Relaxed structures: Na4ZnAs2

In Na4ZnAs2, every Na atom was replaced by Li or Rb. Each began in the structure of Na4ZnAs2, and the atoms and the lattice relaxed within its symmetry.

Na4ZnAs2 (R-3m), relaxed in LDA (SIESTA):
{"group": "R-3m", "cell": {"a": 4.965, "c": 24.792}, "sites": [["As", "6c", 0, 0, 0.0921], ["Na", "6c", 0, 0, 0.2093], ["Na", "6c", 0, 0, 0.3956], ["Zn", "3a", 0, 0, 0]]}

Li4ZnAs2 (R-3m), relaxed in PBEsol (VASP):
{"group": "R-3m", "cell": {"a": 4.464, "c": 23.637}, "sites": [["As", "6c", 0, 0, 0.0967], ["Li", "6c", 0, 0, 0.2075], ["Li", "6c", 0, 0, 0.4117], ["Zn", "3a", 0, 0, 0]]}

Rb4ZnAs2 (R-3m), relaxed in PBEsol (VASP):
{"group": "R-3m", "cell": {"a": 5.93, "c": 27.391}, "sites": [["As", "6c", 0, 0, 0.0838], ["Rb", "6c", 0, 0, 0.2086], ["Rb", "6c", 0, 0, 0.3803], ["Zn", "3a", 0, 0, 0]]}

Rb4ZnAs2 (R-3m), relaxed in LDA (SIESTA):
{"group": "R-3m", "cell": {"a": 5.793, "c": 27.0}, "sites": [["As", "6c", 0, 0, 0.0851], ["Rb", "6c", 0, 0, 0.2086], ["Rb", "6c", 0, 0, 0.3805], ["Zn", "3a", 0, 0, 0]]}
